Relaxed structures from a DFT study of Sb substituting for Si at the coincidence interface of B20 CoSi(001) with O-terminated α-quartz SiO2(0001)

They can include metastable forms and reference structures, such as a clean host or a free molecule. Learned potentials proposed many of the starting structures, and made any amorphous part.

A slab (Co81O84SbSi115, net moment 17.4 μB), relaxed in r2SCAN with the first 53 atoms held:
281
Lattice="8.7644 0 0 -4.3822 17.5288 0 0 0 35.24" pbc="T T F"
Si 1.779 1.91 15.223
Si 1.935 6.838 15.227
Si 5.923 9.866 15.174
Si 1.665 12.05 15.224
Si -2.712 14.77 15.237
Si 5.79 0.029 15.268
Si 5.902 5.007 15.296
O 5.599 11.293 15.894
O 2.257 5.487 15.989
O 2.32 0.68 16.086
O -2.026 13.551 16.119
O 5.605 1.396 16.151
O 0.958 2.953 16.174
O -3.425 15.816 16.23
O 1.158 16.252 16.186
O 5.63 6.295 16.271
O 6.083 8.739 16.335
O 1.351 13.187 16.349
O 1.503 8 16.36
O 1.635 10.843 16.373
O 6.093 3.86 16.478
Si -2.283 12.115 17.011
Si 5.41 2.585 17.376
Si 5.689 7.503 17.513
Co 2.191 9.478 17.699
Si 1.246 11.928 17.727
Si 1.324 3.064 17.773
Si 1.353 16.142 17.834
Si -3.097 16.15 17.826
Co 2.169 0.791 17.932
Co 6.529 5.221 17.875
Co 2.159 5.287 17.875
Si 1.224 7.343 17.906
Co -2.199 9.685 18.043
Co 2.145 14.01 18.05
Co 6.538 0.801 18.093
Co -2.212 14.024 18.121
Si -0.047 0.686 18.599
Si -0.047 5.081 18.567
Si -0.059 9.455 18.641
Si 4.325 13.792 18.649
Co 3.506 2.916 18.703
Si 4.292 5.077 18.677
Si 4.324 9.534 18.676
Co -0.844 11.763 18.687
Si 4.316 0.619 18.761
Co 7.871 2.94 18.836
Co -0.959 7.318 18.767
Co 3.523 7.393 18.766
Si -0.055 13.936 18.759
Co 3.342 11.687 18.855
Co -0.933 16.084 18.909
Co 3.48 16.097 18.883
O 3.843 3.488 6.537
O -0.762 5.773 6.505
O 3.689 8.127 6.609
O -0.448 11.113 6.555
O -0.417 16.078 6.573
O 7.142 1.263 6.729
O 3.514 12.854 6.78
O 6.399 2.262 7.749
O 1.089 4.451 7.745
O 1.15 9.533 7.784
O 1.085 14.442 7.925
O 2.406 15.056 7.936
O 2.388 5.027 8.039
Si -0.183 5.532 7.992
Si 3.531 3.784 8.101
Si 3.532 8.798 8.07
O 2.456 10.095 8.083
Si -0.073 10.658 8.055
Si 3.467 13.758 8.113
Si -0.099 15.624 8.085
Si 7.651 1.361 8.266
O 4.855 14.47 8.531
O 0.302 1.997 8.613
O 4.867 9.467 8.675
O 0.431 6.811 8.758
O -1.313 9.95 8.801
O -1.333 14.917 8.843
O 2.895 2.531 8.913
O 4.759 4.418 8.933
O 7.416 4.906 8.922
O 0.469 11.815 9.04
O 0.449 16.807 9.042
O 3.004 7.639 9.072
O 7.363 0.179 9.312
O 2.986 12.824 9.344
Si 6.144 9.566 9.647
Si -2.713 14.601 9.602
Si 1.508 2.203 9.671
Si 6.116 4.527 9.795
Si 1.615 7.201 9.772
Si 1.659 12.228 10.035
Si 1.663 17.112 10.048
O 6.436 8.156 10.388
O -2.512 13.229 10.438
O 1.641 0.851 10.522
O 6.43 3.109 10.527
O 1.104 8.465 10.641
O 1.17 3.421 10.678
O -3.091 15.764 10.656
O 1.902 5.983 10.793
O 5.813 10.66 10.798
O 2.12 15.776 10.827
O 5.87 5.644 10.946
O 2.119 10.94 10.898
O 5.529 0.692 11.111
O 1.069 13.344 11.059
Si -2.836 12.092 11.518
Si -2.984 17.126 11.494
Si 1.473 4.679 11.626
Si 6.087 7.116 11.56
Si 1.508 9.652 11.632
Si 5.98 2.115 11.723
Si 1.545 14.668 11.844
O 4.734 7.598 12.311
O 4.553 12.429 12.31
O 0.13 10.05 12.372
O 4.409 17.279 12.366
O 4.734 2.748 12.516
O 0.103 4.94 12.451
O -1.692 17.08 12.462
O 2.693 4.412 12.647
O -1.655 12.008 12.642
O 0.274 15.272 12.62
O 7.239 1.894 12.72
O -1.483 7.052 12.668
O 2.62 9.186 12.7
O 2.72 14.289 12.892
Si 8.181 0.795 13.449
Si 3.84 8.402 13.371
Si -0.637 11.011 13.387
Si -0.649 16.325 13.415
Si 3.78 3.595 13.491
Si -0.538 6.009 13.468
Si 3.833 13.282 13.467
O 0.699 1.521 14.086
O 0.285 17.456 14.109
O 0.655 6.791 14.223
O 4.75 9.492 14.163
O 0.442 11.906 14.204
O 4.721 4.652 14.303
O 4.941 14.137 14.266
O -1.428 10.051 14.433
O 3.054 2.633 14.541
O 3.241 7.379 14.455
O 3.068 12.245 14.478
O -1.494 15.452 14.476
O 7.267 0.054 14.585
O 7.303 5.21 14.55
Co 1.252 2.034 20.024
Si 6.476 4.248 20.008
Si 2.147 4.277 20.018
Co 5.62 6.395 20.034
Si 2.136 8.648 20.029
Co 1.223 10.751 19.994
Co 5.621 2.05 20.086
Co 1.256 6.405 20.055
Si 6.482 8.628 20.07
Co 5.626 10.806 20.118
Si -2.287 12.99 20.098
Si 2.109 13.036 20.115
Co -3.168 15.18 20.121
Si -2.28 17.414 20.116
Si 2.131 17.414 20.125
Co 1.239 15.19 20.169
Si 3.477 2.074 20.885
Si 7.874 2.07 20.901
Co 4.373 4.194 20.946
Si -0.892 6.439 20.859
Si 3.491 6.446 20.876
Si -0.913 10.83 20.863
Si 3.489 10.824 20.914
Si 3.489 15.205 20.947
Co 0.022 4.187 20.967
Co 0.009 8.587 20.968
Co 4.385 8.581 20.977
Co 0.008 12.947 20.999
Co 4.362 12.951 21.037
Si -0.916 15.203 20.968
Co 0.01 17.352 21.042
Co 4.375 17.357 21.031
Co 2.177 5.112 22.218
Co 6.565 5.114 22.182
Co -2.212 9.5 22.23
Co 2.181 9.521 22.213
Co 2.164 0.758 22.252
Co 6.57 0.761 22.27
Si 1.308 2.881 22.303
Si 5.666 2.89 22.291
Si 1.31 7.248 22.266
Si 5.694 7.25 22.277
Si 1.291 11.633 22.311
Si 5.702 11.643 22.337
Co -2.221 13.88 22.272
Co 2.192 13.882 22.281
Si -3.094 16.022 22.342
Si 1.295 16.032 22.369
Si -0.074 5.084 23.084
Si 4.311 5.068 23.091
Co -0.94 7.314 23.127
Co 3.452 7.301 23.129
Si -0.09 9.47 23.098
Si 4.33 9.45 23.123
Si -0.076 13.843 23.131
Si -0.073 0.696 23.165
Si 4.27 0.691 23.175
Co 3.438 2.928 23.171
Co 7.788 2.952 23.153
Co -0.931 11.685 23.183
Co 3.421 11.706 23.191
Si 4.325 13.835 23.175
Co -0.972 16.105 23.183
Co 3.423 16.081 23.201
Co 5.6 2.009 24.415
Co 1.246 6.378 24.404
Co 5.635 6.375 24.411
Si 2.156 8.604 24.435
Co 1.282 10.721 24.418
Co 1.237 2.017 24.46
Si 2.12 4.236 24.493
Si 6.508 4.263 24.526
Si 6.524 8.622 24.509
Co 5.635 10.765 24.474
Co 1.296 15.131 24.471
Co -3.155 15.158 24.496
Si -2.24 12.996 24.573
Si 2.14 12.962 24.625
Si -2.288 17.381 24.617
Si 2.099 17.381 24.61
Si -0.929 15.153 25.201
Si 3.463 2.074 25.343
Si 7.871 2.108 25.299
Co -0.011 4.241 25.33
Co 4.376 4.22 25.341
Si 3.526 6.44 25.308
Si -0.874 6.461 25.306
Co 4.401 8.544 25.339
Co -0.002 8.602 25.287
Co -0.034 13.04 25.324
Si 3.514 10.828 25.358
Si -0.789 10.866 25.43
Co 4.407 12.953 25.416
Si 3.513 15.13 25.392
Co 4.303 17.386 25.365
Co -0.039 17.35 25.466
Co 2.243 9.428 26.539
Co 6.476 1 26.644
Co 2.174 5.158 26.575
Co 6.558 5.206 26.614
Si 1.308 7.332 26.614
Co -2.171 9.513 26.614
Co 2.136 0.789 26.72
Co 2.157 13.7 26.819
Co -2.204 13.919 26.778
Co 2.212 16.282 26.818
Si 1.249 2.966 26.886
Si 5.668 7.298 26.942
Co 1.141 11.478 26.856
Si 5.739 11.607 26.944
Si 5.627 3.092 27.012
Co 0.22 15.13 27.095
Co -3.896 16.054 27.339
Si -0.123 0.857 27.444
Co 7.836 3.018 27.447
Si -1.619 16.278 27.381
Si 4.361 0.915 27.496
Co 3.428 3.024 27.473
Si 4.304 5.173 27.529
Co 3.414 7.304 27.488
Co -0.832 7.355 27.489
Si 4.375 9.429 27.523
Si -0.04 9.5 27.521
Co 3.498 11.559 27.498
Si -0.073 5.097 27.584
Si -0.292 12.999 27.608
Si 4.436 13.634 27.641
Si 1.585 6.37 28.742
Si 2 10.345 28.736
Sb 2.696 15.142 28.954

A slab (Co81O84SbSi115, net moment 17.5 μB), relaxed in r2SCAN with the first 53 atoms held:
281
Lattice="8.7644 0 0 -4.3822 17.5288 0 0 0 35.24" pbc="T T F"
Si 1.779 1.91 15.223
Si 1.935 6.838 15.227
Si 5.923 9.866 15.174
Si 1.665 12.05 15.224
Si -2.712 14.77 15.237
Si 5.79 0.029 15.268
Si 5.902 5.007 15.296
O 5.599 11.293 15.894
O 2.257 5.487 15.989
O 2.32 0.68 16.086
O -2.026 13.551 16.119
O 5.605 1.396 16.151
O 0.958 2.953 16.174
O -3.425 15.816 16.23
O 1.158 16.252 16.186
O 5.63 6.295 16.271
O 6.083 8.739 16.335
O 1.351 13.187 16.349
O 1.503 8 16.36
O 1.635 10.843 16.373
O 6.093 3.86 16.478
Si -2.283 12.115 17.011
Si 5.41 2.585 17.376
Si 5.689 7.503 17.513
Co 2.191 9.478 17.699
Si 1.246 11.928 17.727
Si 1.324 3.064 17.773
Si 1.353 16.142 17.834
Si -3.097 16.15 17.826
Co 2.169 0.791 17.932
Co 6.529 5.221 17.875
Co 2.159 5.287 17.875
Si 1.224 7.343 17.906
Co -2.199 9.685 18.043
Co 2.145 14.01 18.05
Co 6.538 0.801 18.093
Co -2.212 14.024 18.121
Si -0.047 0.686 18.599
Si -0.047 5.081 18.567
Si -0.059 9.455 18.641
Si 4.325 13.792 18.649
Co 3.506 2.916 18.703
Si 4.292 5.077 18.677
Si 4.324 9.534 18.676
Co -0.844 11.763 18.687
Si 4.316 0.619 18.761
Co 7.871 2.94 18.836
Co -0.959 7.318 18.767
Co 3.523 7.393 18.766
Si -0.055 13.936 18.759
Co 3.342 11.687 18.855
Co -0.933 16.084 18.909
Co 3.48 16.097 18.883
O 3.843 3.493 6.537
O -0.761 5.77 6.502
O 3.689 8.118 6.612
O -0.444 11.122 6.561
O -0.389 16.174 6.607
O 7.13 1.285 6.724
O 3.472 12.951 6.709
O 6.384 2.271 7.753
O 1.079 4.445 7.755
O 1.139 9.523 7.784
O 2.355 15.029 7.894
O 2.38 5.024 8.035
Si -0.191 5.531 7.994
O 1.039 14.417 8.02
Si 3.524 3.781 8.1
Si 3.523 8.789 8.071
O 2.446 10.085 8.075
Si -0.08 10.65 8.06
Si 3.442 13.76 8.104
Si -0.116 15.637 8.1
Si 7.635 1.364 8.262
O 4.829 14.46 8.54
O 0.284 1.996 8.62
O 4.853 9.466 8.68
O 0.422 6.81 8.759
O -1.327 9.938 8.791
O -1.362 14.912 8.824
O 2.882 2.528 8.907
O 4.749 4.413 8.939
O 7.405 4.907 8.922
O 2.997 7.631 9.074
O 0.456 11.794 9.06
O 0.415 16.816 9.072
O 7.341 0.171 9.295
O 2.976 12.815 9.331
Si 6.135 9.559 9.647
Si -2.729 14.595 9.6
Si 1.5 2.197 9.67
Si 6.109 4.523 9.796
Si 1.607 7.197 9.773
Si 1.656 12.221 10.037
Si 1.653 17.111 10.053
O 6.428 8.148 10.384
O -2.519 13.221 10.431
O 1.637 0.839 10.512
O 6.427 3.104 10.525
O 1.099 8.461 10.644
O 1.168 3.408 10.687
O -3.099 15.754 10.661
O 1.891 5.975 10.789
O 5.814 10.653 10.802
O 2.117 15.766 10.814
O 2.128 10.933 10.896
O 5.864 5.637 10.951
O 5.54 0.687 11.129
O 1.073 13.332 11.068
Si -2.838 12.088 11.517
Si -2.987 17.121 11.492
Si 1.47 4.672 11.627
Si 6.085 7.111 11.561
Si 1.509 9.649 11.632
Si 5.984 2.116 11.729
Si 1.546 14.664 11.841
O 4.736 7.594 12.316
O 4.552 12.428 12.31
O 0.133 10.053 12.371
O 4.405 17.281 12.362
O 4.736 2.748 12.52
O 0.103 4.932 12.457
O -1.695 17.077 12.46
O 2.695 4.413 12.644
O -1.656 12.008 12.64
O 0.275 15.274 12.615
O 7.244 1.903 12.726
O -1.48 7.048 12.663
O 2.619 9.18 12.701
O 2.723 14.293 12.89
Si 8.182 0.796 13.449
Si 3.84 8.4 13.373
Si -0.637 11.012 13.386
Si -0.649 16.325 13.413
Si 3.78 3.596 13.492
Si -0.537 6.007 13.468
Si 3.833 13.283 13.465
O 0.702 1.518 14.086
O 0.283 17.454 14.11
O 0.656 6.791 14.221
O 4.749 9.493 14.164
O 0.44 11.907 14.207
O 4.72 4.654 14.303
O 4.941 14.136 14.267
O -1.428 10.051 14.431
O 3.053 2.635 14.542
O 3.243 7.378 14.459
O 3.066 12.246 14.476
O -1.493 15.45 14.474
O 7.266 0.055 14.584
O 7.304 5.211 14.552
Co 1.252 2.034 20.024
Si 6.475 4.248 20.008
Si 2.146 4.277 20.017
Co 5.618 6.394 20.034
Si 2.136 8.649 20.029
Co 1.223 10.751 19.994
Co 5.62 2.05 20.086
Co 1.254 6.405 20.056
Si 6.479 8.626 20.068
Co 5.626 10.807 20.117
Si -2.286 12.99 20.098
Si 2.11 13.036 20.115
Co -3.166 15.181 20.121
Si -2.28 17.413 20.116
Si 2.131 17.414 20.125
Co 1.239 15.19 20.169
Si 3.476 2.074 20.885
Si 7.874 2.07 20.901
Co 4.371 4.194 20.947
Si -0.893 6.438 20.859
Si 3.489 6.447 20.877
Si -0.913 10.831 20.862
Si 3.488 10.824 20.913
Si 3.49 15.206 20.947
Co 0.022 4.188 20.967
Co 0.009 8.586 20.969
Co 4.382 8.581 20.976
Co 0.009 12.946 21.001
Co 4.362 12.95 21.035
Si -0.914 15.203 20.969
Co 0.01 17.352 21.042
Co 4.375 17.357 21.031
Co 2.175 5.114 22.217
Co 6.562 5.112 22.182
Co -2.209 9.498 22.225
Co 2.176 9.524 22.216
Co 2.164 0.757 22.252
Co 6.57 0.762 22.27
Si 1.307 2.881 22.302
Si 5.665 2.891 22.29
Si 1.308 7.248 22.269
Si 5.69 7.248 22.276
Si 1.29 11.634 22.316
Si 5.705 11.644 22.332
Co -2.213 13.877 22.273
Co 2.193 13.883 22.279
Si -3.091 16.021 22.341
Si 1.298 16.032 22.37
Si -0.076 5.085 23.086
Si 4.308 5.069 23.093
Co -0.942 7.313 23.125
Co 3.447 7.303 23.132
Si -0.088 9.473 23.1
Si 4.325 9.45 23.116
Si -0.07 13.839 23.138
Si -0.073 0.695 23.163
Si 4.27 0.692 23.173
Co 3.435 2.931 23.172
Co 7.788 2.953 23.153
Co -0.927 11.685 23.186
Co 3.417 11.705 23.186
Si 4.327 13.834 23.169
Co -0.97 16.103 23.186
Co 3.426 16.077 23.203
Co 5.598 2.012 24.413
Co 1.245 6.379 24.41
Co 5.629 6.375 24.414
Si 2.151 8.608 24.442
Co 1.28 10.732 24.436
Co 1.234 2.019 24.458
Si 2.117 4.237 24.498
Si 6.502 4.262 24.524
Si 6.517 8.618 24.493
Co 5.633 10.76 24.456
Co 1.299 15.13 24.471
Co -3.148 15.151 24.491
Si -2.23 12.995 24.572
Si 2.148 12.969 24.63
Si -2.289 17.38 24.615
Si 2.101 17.387 24.599
Si -0.919 15.151 25.204
Si 3.466 2.075 25.345
Si 7.869 2.107 25.298
Co -0.016 4.239 25.331
Co 4.369 4.224 25.345
Si 3.518 6.44 25.313
Si -0.879 6.457 25.304
Co 4.395 8.542 25.334
Co -0.008 8.605 25.285
Si 3.513 10.825 25.348
Co -0.014 13.021 25.345
Si -0.792 10.873 25.433
Co 4.41 12.948 25.396
Si 3.526 15.12 25.404
Co 4.305 17.387 25.362
Co -0.034 17.351 25.455
Co 2.242 9.427 26.546
Co 6.472 0.998 26.637
Co 2.169 5.162 26.59
Co 6.55 5.202 26.613
Si 1.3 7.331 26.612
Co -2.191 9.509 26.59
Co 2.136 0.796 26.705
Co -2.191 13.924 26.768
Co 2.205 16.276 26.789
Si 1.244 2.963 26.891
Si 5.658 7.288 26.934
Si 5.757 11.63 26.906
Co 2.159 13.716 26.851
Si 5.618 3.082 27.014
Co 1.126 11.451 26.963
Co 0.218 15.161 27.096
Co -3.911 16.034 27.324
Si -0.127 0.845 27.44
Co 7.828 3.006 27.443
Si -1.634 16.288 27.38
Si 4.359 0.895 27.503
Co 3.424 3.019 27.477
Si 4.3 5.169 27.538
Co 3.403 7.316 27.511
Co -0.84 7.353 27.488
Si -0.1 9.504 27.477
Si 4.413 9.45 27.481
Co 3.54 11.609 27.473
Si -0.093 5.08 27.582
Si -0.269 13.043 27.629
Si 4.448 13.663 27.625
Si 2.878 15.209 28.611
Si 1.534 6.364 28.742
Sb 2.188 10.215 29.029

A slab (Co81O84SbSi115, net moment 17.6 μB), relaxed in r2SCAN with the first 53 atoms held:
281
Lattice="8.7644 0 0 -4.3822 17.5288 0 0 0 35.24" pbc="T T F"
Si 1.779 1.91 15.223
Si 1.935 6.838 15.227
Si 5.923 9.866 15.174
Si 1.665 12.05 15.224
Si -2.712 14.77 15.237
Si 5.79 0.029 15.268
Si 5.902 5.007 15.296
O 5.599 11.293 15.894
O 2.257 5.487 15.989
O 2.32 0.68 16.086
O -2.026 13.551 16.119
O 5.605 1.396 16.151
O 0.958 2.953 16.174
O -3.425 15.816 16.23
O 1.158 16.252 16.186
O 5.63 6.295 16.271
O 6.083 8.739 16.335
O 1.351 13.187 16.349
O 1.503 8 16.36
O 1.635 10.843 16.373
O 6.093 3.86 16.478
Si -2.283 12.115 17.011
Si 5.41 2.585 17.376
Si 5.689 7.503 17.513
Co 2.191 9.478 17.699
Si 1.246 11.928 17.727
Si 1.324 3.064 17.773
Si 1.353 16.142 17.834
Si -3.097 16.15 17.826
Co 2.169 0.791 17.932
Co 6.529 5.221 17.875
Co 2.159 5.287 17.875
Si 1.224 7.343 17.906
Co -2.199 9.685 18.043
Co 2.145 14.01 18.05
Co 6.538 0.801 18.093
Co -2.212 14.024 18.121
Si -0.047 0.686 18.599
Si -0.047 5.081 18.567
Si -0.059 9.455 18.641
Si 4.325 13.792 18.649
Co 3.506 2.916 18.703
Si 4.292 5.077 18.677
Si 4.324 9.534 18.676
Co -0.844 11.763 18.687
Si 4.316 0.619 18.761
Co 7.871 2.94 18.836
Co -0.959 7.318 18.767
Co 3.523 7.393 18.766
Si -0.055 13.936 18.759
Co 3.342 11.687 18.855
Co -0.933 16.084 18.909
Co 3.48 16.097 18.883
O 3.843 3.491 6.536
O -0.762 5.776 6.504
O 3.69 8.13 6.607
O -0.444 11.12 6.556
O -0.41 16.076 6.571
O 7.141 1.265 6.73
O 3.517 12.848 6.782
O 1.089 4.453 7.742
O 6.397 2.262 7.751
O 1.149 9.533 7.783
O 1.086 14.439 7.925
O 2.407 15.053 7.934
O 2.388 5.028 8.041
Si -0.183 5.533 7.992
Si 3.531 3.784 8.1
Si 3.532 8.799 8.069
O 2.455 10.095 8.082
Si -0.072 10.659 8.055
Si 3.468 13.755 8.112
Si -0.097 15.623 8.084
Si 7.65 1.362 8.266
O 4.855 14.468 8.531
O 0.3 1.999 8.614
O 4.866 9.468 8.675
O 0.431 6.811 8.76
O -1.314 9.949 8.797
O -1.333 14.916 8.839
O 2.894 2.531 8.91
O 4.758 4.417 8.934
O 7.415 4.905 8.92
O 0.469 11.812 9.044
O 0.449 16.806 9.043
O 3.004 7.639 9.069
O 7.363 0.179 9.311
O 2.986 12.823 9.345
Si 6.144 9.568 9.646
Si -2.712 14.603 9.6
Si 1.508 2.206 9.671
Si 6.116 4.527 9.794
Si 1.615 7.203 9.771
Si 1.659 12.229 10.037
Si 1.664 17.111 10.047
O 6.436 8.159 10.389
O -2.51 13.235 10.441
O 1.64 0.857 10.526
O 6.431 3.11 10.527
O 1.104 8.469 10.638
O -3.09 15.77 10.65
O 1.17 3.426 10.675
O 1.902 5.988 10.796
O 5.815 10.664 10.796
O 2.122 15.776 10.827
O 5.871 5.646 10.944
O 2.12 10.942 10.902
O 5.529 0.693 11.109
O 1.069 13.344 11.06
Si -2.835 12.095 11.518
Si -2.984 17.129 11.493
Si 1.474 4.682 11.626
Si 6.087 7.118 11.56
Si 1.508 9.653 11.633
Si 5.981 2.115 11.722
Si 1.545 14.669 11.844
O 4.735 7.598 12.312
O 4.553 12.43 12.309
O 0.13 10.05 12.372
O 4.409 17.277 12.365
O 4.734 2.748 12.517
O 0.104 4.94 12.452
O -1.693 17.08 12.462
O 2.694 4.413 12.645
O -1.656 12.009 12.643
O 0.273 15.274 12.619
O 7.239 1.893 12.719
O -1.483 7.053 12.667
O 2.619 9.184 12.7
O 2.719 14.289 12.893
Si 8.181 0.794 13.448
Si 3.84 8.401 13.372
Si -0.637 11.011 13.387
Si -0.65 16.326 13.415
Si 3.78 3.595 13.49
Si -0.538 6.01 13.468
Si 3.832 13.282 13.467
O 0.699 1.52 14.086
O 0.284 17.456 14.11
O 0.655 6.792 14.222
O 4.75 9.492 14.163
O 0.442 11.906 14.204
O 4.721 4.652 14.303
O 4.941 14.137 14.267
O -1.427 10.051 14.434
O 3.053 2.633 14.54
O 3.242 7.378 14.456
O 3.068 12.245 14.478
O -1.494 15.451 14.475
O 7.267 0.054 14.585
O 7.303 5.211 14.55
Co 1.252 2.034 20.024
Si 6.475 4.248 20.008
Si 2.147 4.277 20.017
Co 5.619 6.394 20.035
Si 2.136 8.648 20.03
Co 1.223 10.75 19.994
Co 5.62 2.05 20.086
Co 1.253 6.404 20.057
Si 6.48 8.626 20.068
Co 5.626 10.805 20.119
Si -2.287 12.989 20.097
Si 2.109 13.036 20.114
Co -3.168 15.181 20.12
Si -2.28 17.414 20.116
Si 2.131 17.414 20.125
Co 1.239 15.191 20.169
Si 3.475 2.075 20.885
Si 7.874 2.07 20.901
Co 4.372 4.193 20.948
Si -0.894 6.438 20.861
Si 3.491 6.447 20.877
Si -0.912 10.831 20.862
Si 3.488 10.823 20.913
Si 3.489 15.205 20.946
Co 0.023 4.189 20.968
Co 0.008 8.584 20.971
Co 4.385 8.581 20.978
Co 0.008 12.946 20.998
Co 4.361 12.95 21.034
Si -0.916 15.204 20.967
Co 0.009 17.354 21.041
Co 4.374 17.357 21.03
Co 2.177 5.113 22.216
Co 6.563 5.112 22.183
Co -2.207 9.499 22.228
Co 2.179 9.521 22.213
Co 2.162 0.759 22.251
Co 6.57 0.762 22.269
Si 1.308 2.882 22.304
Si 5.665 2.89 22.29
Si 1.309 7.247 22.272
Si 5.694 7.249 22.278
Si 1.291 11.633 22.312
Si 5.702 11.643 22.335
Co -2.218 13.878 22.269
Co 2.192 13.883 22.279
Si -3.094 16.021 22.34
Si 1.295 16.032 22.369
Si -0.074 5.087 23.086
Si 4.31 5.071 23.093
Co -0.94 7.314 23.129
Co 3.452 7.298 23.13
Si 4.33 9.449 23.121
Si -0.089 9.469 23.105
Si -0.076 13.843 23.13
Si -0.073 0.694 23.163
Si 4.268 0.694 23.171
Co 3.434 2.937 23.175
Co 7.789 2.951 23.153
Co -0.93 11.684 23.182
Co 3.419 11.703 23.188
Si 4.324 13.832 23.17
Co -0.973 16.106 23.181
Co 3.422 16.076 23.203
Co 5.597 2.012 24.413
Co 1.256 6.377 24.411
Co 5.634 6.377 24.415
Si 2.158 8.61 24.431
Co 1.282 10.723 24.423
Co 1.237 2.018 24.46
Si 2.122 4.241 24.514
Si 6.501 4.261 24.517
Si 6.528 8.621 24.508
Co 5.642 10.76 24.466
Co 1.295 15.129 24.467
Co -3.154 15.154 24.488
Si -2.236 12.997 24.569
Si 2.142 12.966 24.631
Si -2.291 17.38 24.612
Si 2.098 17.383 24.597
Si -0.931 15.155 25.2
Si 3.465 2.072 25.344
Si 7.869 2.099 25.294
Co -0.013 4.237 25.327
Si 3.522 6.437 25.311
Si -0.867 6.463 25.311
Co 0.004 8.599 25.306
Co 4.404 8.55 25.333
Co -0.032 13.04 25.322
Co 4.366 4.226 25.35
Si 3.521 10.828 25.353
Si -0.788 10.873 25.43
Co 4.411 12.944 25.398
Si 3.524 15.114 25.404
Co 4.303 17.381 25.361
Co -0.036 17.35 25.452
Co 2.249 9.438 26.537
Co 6.466 0.992 26.631
Co 2.155 5.164 26.627
Co 6.554 5.2 26.603
Si 1.349 7.343 26.595
Co -2.165 9.514 26.61
Co 2.138 0.792 26.705
Co 2.16 13.723 26.846
Co -2.204 13.922 26.772
Co 2.204 16.272 26.791
Si 1.242 2.949 26.887
Si 5.687 7.302 26.908
Co 1.137 11.486 26.868
Si 5.74 11.613 26.935
Si 5.617 3.075 27.011
Co 0.213 15.161 27.09
Co -3.919 16.023 27.328
Si -0.133 0.831 27.44
Co 7.822 2.987 27.435
Si -1.642 16.281 27.387
Si 4.356 0.888 27.503
Co 3.427 3.022 27.477
Si -0.121 5.048 27.542
Si 4.324 5.177 27.525
Co 3.457 7.317 27.471
Co -0.804 7.36 27.525
Si 4.388 9.441 27.517
Si -0.044 9.524 27.521
Co 3.496 11.565 27.494
Si -0.267 13.037 27.609
Si 4.431 13.633 27.631
Si 2.88 15.204 28.614
Si 2.008 10.357 28.737
Sb 1.473 6.498 29.044
